Relaxed structures: amorphous Zr0.6Ca0.4O1.6 on 4H-SiC

The learned potential PET-MAD made the insulator by melting and quenching. DFT then relaxed each cell, the stacks only partly.

A periodic stack with two interfaces, and hydrogen caps where the channel is cut (C120Ca15H24O71Si120Zr22), relaxed in r2SCAN:
372
Lattice="9.2284 5.328 0 -9.2284 5.328 0 0 0 44.9627" pbc="T T T"
Si 0.001 0.012 0.006
Si 1.544 2.689 0.027
Si 3.101 5.33 0.011
Si -4.592 7.969 0.028
Si -1.523 7.997 0.001
Si -6.146 5.327 0.353
C -3.069 1.773 0.6
C -0.018 1.801 0.562
C -4.593 4.441 0.602
C 4.63 4.425 0.618
C -1.545 4.452 0.551
C 1.547 4.454 0.64
C -3.057 7.101 0.613
C 0.009 7.104 0.613
C 3.074 7.12 0.597
C -1.512 9.761 0.635
C 3.078 1.78 0.668
C -7.688 4.444 0.651
Si -0.017 1.785 2.48
Si -4.602 4.436 2.537
Si -1.539 4.441 2.467
Si 1.535 4.445 2.511
Si 4.623 4.439 2.498
Si 7.691 4.44 2.504
Si -3.065 7.104 2.505
Si 0.002 7.099 2.5
Si 3.076 7.101 2.495
Si 6.157 7.099 2.48
Si 3.075 1.782 2.565
Si 1.533 9.764 2.556
C -1.538 0.888 3.142
C 1.538 0.888 3.142
C -6.152 3.552 3.142
C -3.076 3.552 3.142
C 0 3.552 3.142
C 3.076 3.552 3.142
C 6.152 3.552 3.142
C -4.614 6.216 3.142
C -1.538 6.216 3.142
C 1.538 6.216 3.142
C 4.614 6.216 3.142
C 0 8.88 3.142
Si -1.538 0.888 5.036
Si 1.538 0.888 5.036
Si -6.152 3.552 5.036
Si -3.076 3.552 5.036
Si 0 3.552 5.036
Si 3.076 3.552 5.036
Si 6.152 3.552 5.036
Si -4.614 6.216 5.036
Si -1.538 6.216 5.036
Si 1.538 6.216 5.036
Si 4.614 6.216 5.036
Si 0 8.88 5.036
C -3.076 1.776 5.666
C 0 1.776 5.666
C 3.076 1.776 5.666
C -7.69 4.44 5.666
C -4.614 4.44 5.666
C -1.538 4.44 5.666
C 1.538 4.44 5.666
C 4.614 4.44 5.666
C 7.69 4.44 5.666
C -3.076 7.104 5.666
C 0 7.104 5.666
C 3.076 7.104 5.666
Si -3.076 1.776 7.554
Si 0 1.776 7.554
Si 3.076 1.776 7.554
Si -7.69 4.44 7.554
Si -4.614 4.44 7.554
Si -1.538 4.44 7.554
Si 1.538 4.44 7.554
Si 4.614 4.44 7.554
Si 7.69 4.44 7.554
Si -3.076 7.104 7.554
Si 0 7.104 7.554
Si 3.076 7.104 7.554
C 0 0 8.178
C -4.614 2.664 8.178
C -1.538 2.664 8.178
C 1.538 2.664 8.178
C 4.614 2.664 8.178
C -6.152 5.328 8.178
C -3.076 5.328 8.178
C 0 5.328 8.178
C 3.076 5.328 8.178
C 6.152 5.328 8.178
C -1.538 7.992 8.178
C 1.538 7.992 8.178
Si 0 0 10.071
Si -4.614 2.664 10.071
Si -1.538 2.664 10.071
Si 1.538 2.664 10.071
Si 4.614 2.664 10.071
Si -6.152 5.328 10.071
Si -3.076 5.328 10.071
Si 0 5.328 10.071
Si 3.076 5.328 10.071
Si 6.152 5.328 10.071
Si -1.538 7.992 10.071
Si 1.538 7.992 10.071
C -3.076 1.776 10.702
C 0 1.776 10.702
C 3.076 1.776 10.702
C -7.69 4.44 10.702
C -4.614 4.44 10.702
C -1.538 4.44 10.702
C 1.538 4.44 10.702
C 4.614 4.44 10.702
C 7.69 4.44 10.702
C -3.076 7.104 10.702
C 0 7.104 10.702
C 3.076 7.104 10.702
H -3.076 1.776 11.772
H 0 1.776 11.772
H 3.076 1.776 11.772
H -7.69 4.44 11.772
H -4.614 4.44 11.772
H -1.538 4.44 11.772
H 1.538 4.44 11.772
H 4.614 4.44 11.772
H 7.69 4.44 11.772
H -3.076 7.104 11.772
H 0 7.104 11.772
H 3.076 7.104 11.772
H -3.076 1.776 15.632
H 0 1.776 15.632
H 3.076 1.776 15.632
H -7.69 4.44 15.632
H -4.614 4.44 15.632
H -1.538 4.44 15.632
H 1.538 4.44 15.632
H 4.614 4.44 15.632
H 7.69 4.44 15.632
H -3.076 7.104 15.632
H 0 7.104 15.632
H 3.076 7.104 15.632
C -3.076 1.776 16.702
C 0 1.776 16.702
C 3.076 1.776 16.702
C -7.69 4.44 16.702
C -4.614 4.44 16.702
C -1.538 4.44 16.702
C 1.538 4.44 16.702
C 4.614 4.44 16.702
C 7.69 4.44 16.702
C -3.076 7.104 16.702
C 0 7.104 16.702
C 3.076 7.104 16.702
Si 0 0 17.333
Si -4.614 2.664 17.333
Si -1.538 2.664 17.333
Si 1.538 2.664 17.333
Si 4.614 2.664 17.333
Si -6.152 5.328 17.333
Si -3.076 5.328 17.333
Si 0 5.328 17.333
Si 3.076 5.328 17.333
Si 6.152 5.328 17.333
Si -1.538 7.992 17.333
Si 1.538 7.992 17.333
C 0 0 19.227
C -4.614 2.664 19.227
C -1.538 2.664 19.227
C 1.538 2.664 19.227
C 4.614 2.664 19.227
C -6.152 5.328 19.227
C -3.076 5.328 19.227
C 0 5.328 19.227
C 3.076 5.328 19.227
C 6.152 5.328 19.227
C -1.538 7.992 19.227
C 1.538 7.992 19.227
Si -3.076 1.776 19.85
Si 0 1.776 19.85
Si 3.076 1.776 19.85
Si -7.69 4.44 19.85
Si -4.614 4.44 19.85
Si -1.538 4.44 19.85
Si 1.538 4.44 19.85
Si 4.614 4.44 19.85
Si 7.69 4.44 19.85
Si -3.076 7.104 19.85
Si 0 7.104 19.85
Si 3.076 7.104 19.85
C -3.076 1.776 21.738
C 0 1.776 21.738
C 3.076 1.776 21.738
C -7.69 4.44 21.738
C -4.614 4.44 21.738
C -1.538 4.44 21.738
C 1.538 4.44 21.738
C 4.614 4.44 21.738
C 7.69 4.44 21.738
C -3.076 7.104 21.738
C 0 7.104 21.738
C 3.076 7.104 21.738
Si -1.538 0.888 22.369
Si 1.538 0.888 22.369
Si -6.152 3.552 22.369
Si -3.076 3.552 22.369
Si 0 3.552 22.369
Si 3.076 3.552 22.369
Si 6.152 3.552 22.369
Si -4.614 6.216 22.369
Si -1.538 6.216 22.369
Si 1.538 6.216 22.369
Si 4.614 6.216 22.369
Si 0 8.88 22.369
C -1.538 0.888 24.262
C 1.538 0.888 24.262
C -6.152 3.552 24.262
C -3.076 3.552 24.262
C 0 3.552 24.262
C 3.076 3.552 24.262
C 6.152 3.552 24.262
C -4.614 6.216 24.262
C -1.538 6.216 24.262
C 1.538 6.216 24.262
C 4.614 6.216 24.262
C 0 8.88 24.262
Si 7.685 4.454 24.841
Si 0.001 7.09 24.816
Si -3.081 1.782 24.915
Si 0.004 1.777 24.932
Si 3.075 1.776 24.938
Si -4.603 4.439 24.931
Si -1.539 4.416 24.942
Si 1.533 4.423 24.939
Si 4.597 4.44 24.916
Si -7.684 4.452 24.854
Si -3.089 7.098 24.874
Si 3.089 7.101 24.868
C 7.686 4.454 26.727
C 0.01 1.75 26.811
C -4.603 4.437 26.81
C -1.544 4.402 26.845
C 1.519 4.428 26.823
C 4.584 4.445 26.787
C -6.152 7.082 26.822
C -3.086 7.092 26.824
C -0.006 7.083 26.783
C 3.079 7.097 26.783
C 6.134 7.097 26.781
C 1.534 9.769 26.753
Si -1.554 8.014 27.002
Si 1.551 7.995 27.021
Si 6.122 5.328 27.392
Si 0.004 10.639 27.431
Si -1.536 2.587 27.485
Si -4.608 2.669 27.48
Si 4.575 2.691 27.46
Si -6.141 5.299 27.473
Si -3.07 5.293 27.529
Si -0.012 5.272 27.48
Si 3.032 5.319 27.506
Si 1.54 2.646 27.554
O 6.272 5.244 28.982
O -0.051 10.44 29.019
O -1.574 2.386 29.097
O 1.6 2.633 29.14
O 4.651 2.727 29.074
O -6.29 5.123 29.061
O -3.042 5.387 29.138
O -0.091 5.501 29.074
O 3.019 5.475 29.084
O 4.545 8.007 29.087
Ca -2.665 7.495 30.223
Ca -3.015 3.424 30.426
Ca 4.612 4.766 30.393
Zr 7.841 5.859 30.428
Ca -6.126 6.9 30.423
Ca 2.821 8.619 30.415
Zr 0.142 5.423 31.085
O -1.798 9.41 31.125
O 1.287 7.089 31.386
O 6.137 6.63 31.57
O -0.046 1.036 31.836
O -1.345 6.529 31.8
O -4.186 7.734 31.827
O -1.126 3.778 31.902
O -5.245 4.612 31.928
O 1.3 4.453 32.475
Ca -0.365 8.495 32.517
O 4.012 4.955 32.554
O 2.464 1.925 32.689
Zr 0.369 2.678 32.887
Ca -2.94 5.454 32.909
Ca 2.379 6.366 33.254
Zr 5.547 6.055 33.429
Zr 4.127 2.984 33.451
Zr -6.24 5.258 33.577
O 1.659 8.921 33.592
O -4.576 6.33 34.147
O 4.327 7.409 34.177
O -7.916 6.05 34.638
O -2.195 1.306 34.716
O 5.218 4.307 34.693
O -0.887 8.841 34.749
O -0.007 3.131 34.916
O -2.332 4.783 34.968
Zr 0.798 9.473 35.405
O 2.596 5.816 35.548
O 3.094 2.616 35.556
O -6.009 4.332 35.625
Zr -2.082 3.038 35.744
Ca 6.917 4.732 36.147
Zr 3.538 7.617 36.145
Zr 1.191 2.082 36.237
Ca -4.065 5.672 36.209
Ca 0.353 5.518 36.274
O 1.329 7.821 36.6
O -0.11 0.299 36.676
Zr 3.718 4.315 36.653
O -3.787 3.217 36.937
O 4.881 6.064 36.916
O 1.622 3.941 37.107
O -3.674 8.489 37.243
O -0.966 3.384 37.414
O -2.208 6.094 37.789
O -0.758 8.745 38.303
O 1.301 1.694 38.378
O 3.232 7.52 38.403
Zr -0.176 0.125 38.744
O 3.559 4.239 38.678
Zr 5.307 7.184 38.723
Zr -2.63 7.82 38.728
Zr 1.215 7.793 38.689
O 0.409 5.752 38.82
O 6.98 5.96 38.815
Zr -1.521 4.571 38.952
O 1.556 9.712 39.122
Zr 1.74 3.703 39.181
O -3.08 3.571 39.62
Ca -6.044 5.826 39.851
O -3.931 6.788 39.949
O -0.145 3.707 40.362
O 2.297 2.361 40.771
O 8.845 5.341 40.837
O 5.033 7.043 40.772
O -1.828 8.399 40.809
O -1.837 5.606 40.943
O 0.833 7.542 40.857
O 2.116 5.026 40.95
Ca 6.39 5.307 41.172
O 4.943 3.632 41.257
Zr 0.166 5.579 41.338
O -5.211 4.42 41.355
Zr -3.532 3.692 41.753
Zr -3.188 7.249 41.811
Ca 3.06 7.196 41.9
Ca 0.15 1.928 41.984
Zr -0.157 8.99 42.024
Zr 3.184 3.636 42.099
O -1.667 2.764 43.169
O -3.193 5.402 43.225
O -4.571 2.723 43.323
O 6.307 5.245 43.317
O -9.108 5.264 43.349
O 0.098 5.359 43.29
O -1.517 7.963 43.296
O 1.418 8.158 43.312
O 1.72 2.718 43.381
O 3.14 5.331 43.351
O -4.672 7.765 43.37
Si -1.586 2.684 44.805
Si 0.019 5.331 44.924
Si 6.185 5.316 44.888
Si -3.07 5.355 44.869
Si 1.528 8.004 44.933
Si 4.633 7.969 44.934

A periodic stack with two interfaces, and hydrogen caps where the channel is cut (C120Ca15H24O71Si120Zr22), relaxed in r2SCAN:
372
Lattice="9.2284 5.328 0 -9.2284 5.328 0 0 0 44.516" pbc="T T T"
Si -0.001 0.002 0.02
Si 0.063 5.359 0.028
Si 1.573 7.999 0.127
C -0.004 1.772 0.616
C -4.605 4.416 0.558
C -1.503 4.444 0.585
C 1.549 4.396 0.63
C 4.626 4.398 0.614
C 7.681 4.439 0.563
C 3.093 7.039 0.631
C -6.146 7.077 0.595
C -3.037 7.102 0.56
C 6.159 7.093 0.601
C -7.692 4.454 0.668
C 0.03 7.11 0.684
Si -0.001 1.777 2.509
Si -7.692 4.449 2.535
Si -4.612 4.435 2.487
Si -1.532 4.44 2.492
Si 1.541 4.43 2.519
Si 4.618 4.432 2.506
Si 7.685 4.439 2.489
Si -6.152 7.098 2.502
Si -3.067 7.106 2.482
Si -0.001 7.104 2.539
Si 3.083 7.084 2.521
Si 6.154 7.102 2.498
C -1.538 0.888 3.142
C 1.538 0.888 3.142
C -6.152 3.552 3.142
C -3.076 3.552 3.142
C 0 3.552 3.142
C 3.076 3.552 3.142
C 6.152 3.552 3.142
C -4.614 6.216 3.142
C -1.538 6.216 3.142
C 1.538 6.216 3.142
C 4.614 6.216 3.142
C 0 8.88 3.142
Si -1.538 0.888 5.036
Si 1.538 0.888 5.036
Si -6.152 3.552 5.036
Si -3.076 3.552 5.036
Si 0 3.552 5.036
Si 3.076 3.552 5.036
Si 6.152 3.552 5.036
Si -4.614 6.216 5.036
Si -1.538 6.216 5.036
Si 1.538 6.216 5.036
Si 4.614 6.216 5.036
Si 0 8.88 5.036
C -3.076 1.776 5.666
C 0 1.776 5.666
C 3.076 1.776 5.666
C -7.69 4.44 5.666
C -4.614 4.44 5.666
C -1.538 4.44 5.666
C 1.538 4.44 5.666
C 4.614 4.44 5.666
C 7.69 4.44 5.666
C -3.076 7.104 5.666
C 0 7.104 5.666
C 3.076 7.104 5.666
Si -3.076 1.776 7.554
Si 0 1.776 7.554
Si 3.076 1.776 7.554
Si -7.69 4.44 7.554
Si -4.614 4.44 7.554
Si -1.538 4.44 7.554
Si 1.538 4.44 7.554
Si 4.614 4.44 7.554
Si 7.69 4.44 7.554
Si -3.076 7.104 7.554
Si 0 7.104 7.554
Si 3.076 7.104 7.554
C 0 0 8.178
C -4.614 2.664 8.178
C -1.538 2.664 8.178
C 1.538 2.664 8.178
C 4.614 2.664 8.178
C -6.152 5.328 8.178
C -3.076 5.328 8.178
C 0 5.328 8.178
C 3.076 5.328 8.178
C 6.152 5.328 8.178
C -1.538 7.992 8.178
C 1.538 7.992 8.178
Si 0 0 10.071
Si -4.614 2.664 10.071
Si -1.538 2.664 10.071
Si 1.538 2.664 10.071
Si 4.614 2.664 10.071
Si -6.152 5.328 10.071
Si -3.076 5.328 10.071
Si 0 5.328 10.071
Si 3.076 5.328 10.071
Si 6.152 5.328 10.071
Si -1.538 7.992 10.071
Si 1.538 7.992 10.071
C -3.076 1.776 10.702
C 0 1.776 10.702
C 3.076 1.776 10.702
C -7.69 4.44 10.702
C -4.614 4.44 10.702
C -1.538 4.44 10.702
C 1.538 4.44 10.702
C 4.614 4.44 10.702
C 7.69 4.44 10.702
C -3.076 7.104 10.702
C 0 7.104 10.702
C 3.076 7.104 10.702
H -3.076 1.776 11.772
H 0 1.776 11.772
H 3.076 1.776 11.772
H -7.69 4.44 11.772
H -4.614 4.44 11.772
H -1.538 4.44 11.772
H 1.538 4.44 11.772
H 4.614 4.44 11.772
H 7.69 4.44 11.772
H -3.076 7.104 11.772
H 0 7.104 11.772
H 3.076 7.104 11.772
H -3.076 1.776 15.632
H 0 1.776 15.632
H 3.076 1.776 15.632
H -7.69 4.44 15.632
H -4.614 4.44 15.632
H -1.538 4.44 15.632
H 1.538 4.44 15.632
H 4.614 4.44 15.632
H 7.69 4.44 15.632
H -3.076 7.104 15.632
H 0 7.104 15.632
H 3.076 7.104 15.632
C -3.076 1.776 16.702
C 0 1.776 16.702
C 3.076 1.776 16.702
C -7.69 4.44 16.702
C -4.614 4.44 16.702
C -1.538 4.44 16.702
C 1.538 4.44 16.702
C 4.614 4.44 16.702
C 7.69 4.44 16.702
C -3.076 7.104 16.702
C 0 7.104 16.702
C 3.076 7.104 16.702
Si 0 0 17.333
Si -4.614 2.664 17.333
Si -1.538 2.664 17.333
Si 1.538 2.664 17.333
Si 4.614 2.664 17.333
Si -6.152 5.328 17.333
Si -3.076 5.328 17.333
Si 0 5.328 17.333
Si 3.076 5.328 17.333
Si 6.152 5.328 17.333
Si -1.538 7.992 17.333
Si 1.538 7.992 17.333
C 0 0 19.227
C -4.614 2.664 19.227
C -1.538 2.664 19.227
C 1.538 2.664 19.227
C 4.614 2.664 19.227
C -6.152 5.328 19.227
C -3.076 5.328 19.227
C 0 5.328 19.227
C 3.076 5.328 19.227
C 6.152 5.328 19.227
C -1.538 7.992 19.227
C 1.538 7.992 19.227
Si -3.076 1.776 19.85
Si 0 1.776 19.85
Si 3.076 1.776 19.85
Si -7.69 4.44 19.85
Si -4.614 4.44 19.85
Si -1.538 4.44 19.85
Si 1.538 4.44 19.85
Si 4.614 4.44 19.85
Si 7.69 4.44 19.85
Si -3.076 7.104 19.85
Si 0 7.104 19.85
Si 3.076 7.104 19.85
C -3.076 1.776 21.738
C 0 1.776 21.738
C 3.076 1.776 21.738
C -7.69 4.44 21.738
C -4.614 4.44 21.738
C -1.538 4.44 21.738
C 1.538 4.44 21.738
C 4.614 4.44 21.738
C 7.69 4.44 21.738
C -3.076 7.104 21.738
C 0 7.104 21.738
C 3.076 7.104 21.738
Si -1.538 0.888 22.369
Si 1.538 0.888 22.369
Si -6.152 3.552 22.369
Si -3.076 3.552 22.369
Si 0 3.552 22.369
Si 3.076 3.552 22.369
Si 6.152 3.552 22.369
Si -4.614 6.216 22.369
Si -1.538 6.216 22.369
Si 1.538 6.216 22.369
Si 4.614 6.216 22.369
Si 0 8.88 22.369
C -1.538 0.888 24.262
C 1.538 0.888 24.262
C -6.152 3.552 24.262
C -3.076 3.552 24.262
C 0 3.552 24.262
C 3.076 3.552 24.262
C 6.152 3.552 24.262
C -4.614 6.216 24.262
C -1.538 6.216 24.262
C 1.538 6.216 24.262
C 4.614 6.216 24.262
C 0 8.88 24.262
Si -3.077 1.782 24.919
Si -0.001 1.781 24.934
Si 3.074 1.779 24.899
Si -7.695 4.447 24.878
Si -4.619 4.438 24.9
Si -1.54 4.439 24.909
Si 1.539 4.436 24.902
Si 4.606 4.442 24.906
Si 7.687 4.441 24.887
Si -3.081 7.103 24.884
Si 0.001 7.104 24.867
Si 3.081 7.107 24.898
C 0.001 7.113 26.734
C -3.086 1.797 26.815
C 3.075 1.79 26.79
C -4.644 4.446 26.811
C 1.532 4.442 26.806
C 7.669 4.438 26.768
C -7.714 4.467 26.759
C -1.551 4.455 26.817
C 4.585 4.455 26.805
C -3.093 7.106 26.771
C 3.071 7.131 26.798
C -0.003 1.795 26.869
Si -1.542 7.982 27.342
Si 1.514 8.028 27.339
Si 4.614 2.68 27.423
Si -6.19 5.349 27.391
Si -3.109 5.334 27.386
Si 0.004 5.349 27.376
Si 6.135 5.339 27.417
Si 9.187 5.324 27.408
Si 3.051 5.359 27.428
Si -4.619 2.675 27.469
Si -1.562 2.679 27.535
Si 1.567 2.679 27.488
O 6.121 5.301 29.016
O 0.067 5.472 29.039
O -1.531 7.824 28.976
O 1.457 8.112 28.996
O -4.622 2.735 29.139
O 1.745 2.704 29.143
O -1.588 2.764 29.149
O -3.172 5.322 29.07
O -6.31 5.379 29.058
O 2.95 5.519 29.079
O -4.611 7.94 29.07
O -0.07 10.503 29.057
Zr -1.654 6.223 30.243
Zr 1.606 6.503 30.302
Zr -7.887 4.659 30.376
Zr -5.897 7.162 30.403
Ca 4.759 6.001 30.542
Ca -2.006 9.45 30.485
Ca -0.016 2.96 30.648
Zr -3.978 4.025 30.637
O 1.555 1.106 31.304
O -5.2 5.349 31.425
O 2.006 8.324 31.416
O -2.208 4.543 31.48
O 0.044 5.951 31.475
O -2.265 7.385 31.652
O 2.864 5.996 31.801
O -0.209 9.759 31.774
O -4.337 2.568 32.094
O 3.65 2.702 32.175
O 5.986 5.017 32.168
O 0.167 3.624 32.933
Zr 3.062 7.753 33.039
Zr -1.113 5.458 33.227
Ca 2.457 4.319 33.275
Ca -3.503 8.397 33.335
Ca -6.476 6.218 33.413
Ca 6.519 6.722 33.433
Zr -0.164 9.315 33.663
O -0.268 7.362 33.8
O 1.903 9.342 34.036
O -2.919 6.077 34.128
O -0.51 0.934 34.363
O -2.165 3.426 34.36
O 2.57 6.346 34.394
O -1.896 9.434 34.815
O 1.936 2.557 34.881
Zr -0.105 2.978 34.899
O -4.996 2.974 34.99
O 4.064 4.251 35.061
O -0.271 4.981 35.06
Zr -3.528 4.624 35.301
O -5.443 5.529 35.569
Ca 0.578 6.77 35.821
Zr 4.037 6.19 35.868
O 6.046 6.467 35.98
Zr -6.647 3.987 36.217
Zr 7.893 5.475 36.169
O 0.483 9.509 36.447
Zr 3.064 3.135 36.51
O -0.625 2.035 36.938
O 2.6 7.304 36.891
O 1.436 4.052 37.245
O -2.924 4.743 37.214
O 3.988 4.975 37.599
O -4.516 7.733 37.671
O 2.216 1.617 37.817
O -0.207 6.65 37.92
Ca -2.735 2.48 38.15
O -5.966 4.33 38.105
O 7.177 5.03 38.085
Zr 0.623 2.63 38.609
Ca -0.32 8.819 38.619
Zr 5.538 4.001 38.71
Ca 2.008 5.78 38.678
Zr -5.293 6.059 38.67
Zr -1.747 5.726 38.785
O -1.114 3.765 39.169
O -2.373 7.947 39.309
O -3.647 5.557 39.819
O 1.624 3.767 40.106
O 0.204 1.285 40.204
O 5.635 6.945 40.201
O 4.525 4.252 40.469
O -6.155 6.568 40.512
O -0.787 6.133 40.573
O 0.778 9.077 40.58
O 2.455 6.659 40.732
Zr -7.837 5.447 41.435
Zr 3.016 3.184 41.536
Ca -0.372 4.003 41.468
Zr 4.311 6.241 41.525
Ca 7.51 6.263 41.487
Ca -2.83 7.201 41.524
Ca -4.483 4.35 41.611
Zr 0.627 7.214 41.656
O 1.551 2.6 42.822
O -1.524 2.663 42.832
O 3.129 4.988 42.843
O -6.274 5.231 42.834
O -3.014 5.338 42.822
O 5.946 5.4 42.812
O 4.517 7.81 42.847
O -4.675 7.888 42.82
O -1.203 7.956 42.825
O 0.014 0.082 42.872
O 0.296 5.533 42.93
O 1.661 8.105 43.036
Si 1.532 2.627 44.51
Si -1.536 2.665 44.462
Si 3.081 5.236 44.51
Si -6.167 5.296 44.491
Si -3.035 5.319 44.452
Si 6.118 5.32 44.456
Si 4.608 7.939 44.508
Si -4.6 7.951 44.479
Si -1.453 7.987 44.456
